Relaxed structures: P63/mmc MnTe(0001) on F-43m ZnSe(111)B

4 cells of MnTe(0001) on 4 of ZnSe(111)B, with [2-1-10] along [10-1]; the film is strained by −2.9% and −2.9% in the plane and +2.3% along its normal. The learned potential PET-MAD placed the film on the substrate, for up to three pairs of terminations. DFT then relaxed up to 6 Å on each side of the interface, with the rest of the substrate held and the rest of the film rigid, and the same atoms of each slab alone.

The interface (28 Mn, 28 Se, 28 Te and 28 Zn atoms), relaxed in r2SCAN+rVV10:
112
Lattice="7.9828 0 0 3.9914 6.9133 0 0 0 61.44" pbc="T T F"
Zn 7.977 2.47 6.947
Zn 6.133 5.679 6.944
Zn 9.837 5.685 6.946
Se 3.99 0.205 7.016
Se 2.165 3.359 7.015
Se 5.807 3.357 7.013
Se 0.002 0.001 7.058
Zn 0.001 0.002 9.545
Zn 3.992 0.012 9.462
Zn 2.005 3.452 9.462
Zn 5.976 3.452 9.46
Se 1.999 1.155 10.325
Se 5.983 1.155 10.325
Se 3.99 4.605 10.325
Se 7.981 4.609 10.306
Zn 1.996 1.152 12.763
Zn 5.987 1.152 12.763
Zn 3.991 4.609 12.763
Zn 7.983 4.609 12.763
Se 3.991 2.304 13.578
Se 7.983 2.304 13.578
Se 5.987 5.761 13.578
Se 9.979 5.761 13.578
Zn 3.991 2.304 16.022
Zn 7.983 2.304 16.022
Zn 5.987 5.761 16.022
Zn 9.979 5.761 16.022
Se 0 0 16.837
Se 3.991 0 16.837
Se 1.996 3.457 16.837
Se 5.987 3.457 16.837
Zn 0 0 19.281
Zn 3.991 0 19.281
Zn 1.996 3.457 19.281
Zn 5.987 3.457 19.281
Se 1.996 1.152 20.096
Se 5.987 1.152 20.096
Se 3.991 4.609 20.096
Se 7.983 4.609 20.096
Zn 1.996 1.152 22.54
Zn 5.987 1.152 22.54
Zn 3.991 4.609 22.54
Zn 7.983 4.609 22.54
Se 5.985 5.759 23.14
Se 3.99 2.306 23.427
Se 7.978 2.306 23.427
Se 9.975 5.756 23.413
Zn 5.979 5.764 25.45
Zn 3.893 2.368 25.935
Zn 8.078 2.369 25.933
Zn 9.971 5.631 25.913
Se 5.98 3.558 26.73
Se 4.043 6.87 26.658
Se 7.906 6.869 26.663
Se 1.991 3.449 26.925
Zn 5.97 5.786 27.912
Te 9.928 5.509 30.151
Te 5.939 6.59 30.428
Mn 4.305 0.153 31.689
Mn 7.57 0.154 31.687
Mn 5.933 4.532 32.206
Mn 9.921 4.148 32.409
Te 5.936 1.939 33.143
Te 1.934 1.853 33.788
Te 7.936 5.376 33.95
Te 3.93 5.374 33.955
Mn 3.954 0.85 35.435
Mn 7.892 0.851 35.436
Mn 9.923 4.106 35.51
Mn 5.932 4.252 35.563
Te 3.932 3.094 37.166
Te 7.924 3.094 37.166
Te 5.928 6.551 37.166
Te 9.919 6.551 37.166
Mn 3.932 0.789 38.846
Mn 7.924 0.789 38.846
Mn 5.928 4.246 38.846
Mn 9.919 4.246 38.846
Te 1.937 1.942 40.526
Te 5.928 1.942 40.526
Te 3.932 5.398 40.526
Te 7.924 5.398 40.526
Mn 3.932 0.789 42.206
Mn 7.924 0.789 42.206
Mn 5.928 4.246 42.206
Mn 9.919 4.246 42.206
Te 3.932 3.094 43.886
Te 7.924 3.094 43.886
Te 5.928 6.551 43.886
Te 9.919 6.551 43.886
Mn 3.932 0.789 45.566
Mn 7.924 0.789 45.566
Mn 5.928 4.246 45.566
Mn 9.919 4.246 45.566
Te 1.937 1.942 47.246
Te 5.928 1.942 47.246
Te 3.932 5.398 47.246
Te 7.924 5.398 47.246
Mn 3.933 0.888 48.95
Mn 7.925 0.888 48.95
Mn 5.929 4.14 49.055
Mn 9.921 4.14 49.055
Te 5.931 6.546 50.526
Te 9.923 6.546 50.526
Te 3.933 3.084 51.051
Te 7.925 3.084 51.051
Mn 3.937 0.558 52.291
Mn 7.928 0.558 52.291
Mn 5.932 4.673 52.714
Mn 9.924 4.673 52.714
Te 3.936 5.729 54.317
Te 7.928 5.729 54.317

The strained slab of P63/mmc MnTe(0001) alone (28 Mn and 28 Te atoms), relaxed in r2SCAN+rVV10:
56
Lattice="7.9828 0 0 3.9914 6.9133 0 0 0 38.4" pbc="T T F"
Te 9.915 5.512 7.239
Te 5.924 6.463 7.363
Mn 4.189 0.146 8.719
Mn 7.66 0.143 8.721
Mn 5.926 4.52 9.215
Mn 9.913 4.151 9.486
Te 5.926 1.901 10.127
Te 1.931 1.85 10.841
Te 3.932 5.357 11.008
Te 7.921 5.361 11.002
Mn 3.963 0.846 12.469
Mn 7.874 0.847 12.468
Mn 9.918 4.103 12.566
Mn 5.927 4.251 12.62
Te 3.927 3.083 14.24
Te 7.919 3.083 14.24
Te 5.923 6.54 14.24
Te 9.914 6.54 14.24
Mn 3.927 0.778 15.92
Mn 7.919 0.778 15.92
Mn 5.923 4.235 15.92
Mn 9.914 4.235 15.92
Te 1.931 1.931 17.6
Te 5.923 1.931 17.6
Te 3.927 5.387 17.6
Te 7.919 5.387 17.6
Mn 3.927 0.778 19.28
Mn 7.919 0.778 19.28
Mn 5.923 4.235 19.28
Mn 9.914 4.235 19.28
Te 3.927 3.083 20.96
Te 7.919 3.083 20.96
Te 5.923 6.54 20.96
Te 9.914 6.54 20.96
Mn 3.927 0.778 22.64
Mn 7.919 0.778 22.64
Mn 5.923 4.235 22.64
Mn 9.914 4.235 22.64
Te 1.931 1.931 24.32
Te 5.923 1.931 24.32
Te 3.927 5.387 24.32
Te 7.919 5.387 24.32
Mn 3.928 0.877 26.023
Mn 7.919 0.877 26.023
Mn 5.924 4.129 26.128
Mn 9.915 4.129 26.128
Te 5.926 6.535 27.6
Te 9.918 6.535 27.6
Te 3.928 3.073 28.124
Te 7.92 3.073 28.124
Mn 3.932 0.547 29.364
Mn 7.923 0.547 29.364
Mn 5.927 4.662 29.788
Mn 9.918 4.662 29.788
Te 3.931 5.718 31.391
Te 7.923 5.718 31.391

The interface (28 Mn, 28 Se, 28 Te and 28 Zn atoms), relaxed in r2SCAN+rVV10:
112
Lattice="7.9828 0 0 3.9914 6.9133 0 0 0 60.48" pbc="T T F"
Se 10.026 5.758 6.661
Zn 9.98 3.749 8.203
Zn 8.292 6.744 8.194
Zn 11.793 6.816 8.325
Se 2.009 1.163 8.796
Zn 5.981 3.469 9.14
Se 5.97 1.156 9.386
Se 3.976 4.603 9.399
Se 7.986 4.612 9.376
Zn 2 1.157 11.435
Zn 5.987 1.156 11.802
Zn 3.998 4.605 11.809
Zn 7.979 4.608 11.795
Se 3.991 2.304 12.517
Se 7.983 2.304 12.517
Se 5.987 5.761 12.517
Se 9.979 5.761 12.517
Zn 3.991 2.304 14.961
Zn 7.983 2.304 14.961
Zn 5.987 5.761 14.961
Zn 9.979 5.761 14.961
Se 0 0 15.776
Se 3.991 0 15.776
Se 1.996 3.457 15.776
Se 5.987 3.457 15.776
Zn 0 0 18.22
Zn 3.991 0 18.22
Zn 1.996 3.457 18.22
Zn 5.987 3.457 18.22
Se 1.996 1.152 19.035
Se 5.987 1.152 19.035
Se 3.991 4.609 19.035
Se 7.983 4.609 19.035
Zn 1.996 1.152 21.479
Zn 5.987 1.152 21.479
Zn 3.991 4.609 21.479
Zn 7.983 4.609 21.479
Se 3.991 2.304 22.294
Se 7.983 2.304 22.294
Se 5.987 5.761 22.294
Se 9.979 5.761 22.294
Zn 6.015 5.746 24.678
Zn 9.978 5.756 24.746
Zn 3.983 2.322 24.774
Zn 7.99 2.324 24.76
Se 4.047 6.884 25.459
Se 7.952 6.89 25.536
Se 5.989 3.506 25.565
Se 9.966 3.478 25.664
Zn 4.16 6.811 27.884
Zn 5.986 3.588 28.046
Zn 7.975 6.799 27.999
Se 6.044 1.152 28.09
Zn 9.987 3.53 28.14
Se 3.994 4.632 29.035
Te 2.053 1.157 29.188
Se 7.941 4.619 29.158
Te 6.5 0.772 30.75
Mn 3.182 5.176 31.521
Mn 8.886 1.598 31.75
Mn 7.408 4.949 31.71
Mn 5.046 1.641 32.635
Te 2.902 2.927 33.169
Te 5.203 6.168 33.197
Te 7.143 2.903 33.58
Te 9.06 6.127 33.578
Mn 1.122 1.635 35.114
Mn 3.153 5.085 35.098
Mn 7.052 5.15 35.207
Mn 5.06 1.675 35.273
Te 3.082 0.513 36.835
Te 7.074 0.513 36.835
Te 5.078 3.969 36.835
Te 9.069 3.969 36.835
Mn 1.086 1.665 38.515
Mn 5.078 1.665 38.515
Mn 3.082 5.121 38.515
Mn 7.074 5.121 38.515
Te 3.082 2.817 40.195
Te 7.074 2.817 40.195
Te 5.078 6.274 40.195
Te 9.069 6.274 40.195
Mn 1.086 1.665 41.875
Mn 5.078 1.665 41.875
Mn 3.082 5.121 41.875
Mn 7.074 5.121 41.875
Te 3.082 0.513 43.555
Te 7.074 0.513 43.555
Te 5.078 3.969 43.555
Te 9.069 3.969 43.555
Mn 1.086 1.665 45.235
Mn 5.078 1.665 45.235
Mn 3.082 5.121 45.235
Mn 7.074 5.121 45.235
Te 3.082 2.817 46.915
Te 7.074 2.817 46.915
Te 5.078 6.274 46.915
Te 9.069 6.274 46.915
Mn 1.087 1.764 48.618
Mn 5.078 1.764 48.618
Mn 3.083 5.016 48.723
Mn 7.074 5.016 48.723
Te 3.085 0.508 50.195
Te 7.077 0.508 50.195
Te 5.079 3.959 50.719
Te 9.07 3.959 50.719
Mn 1.091 1.433 51.959
Mn 5.082 1.433 51.959
Mn 7.078 5.548 52.383
Mn 11.069 5.548 52.383
Te 5.082 6.604 53.986
Te 9.073 6.604 53.986
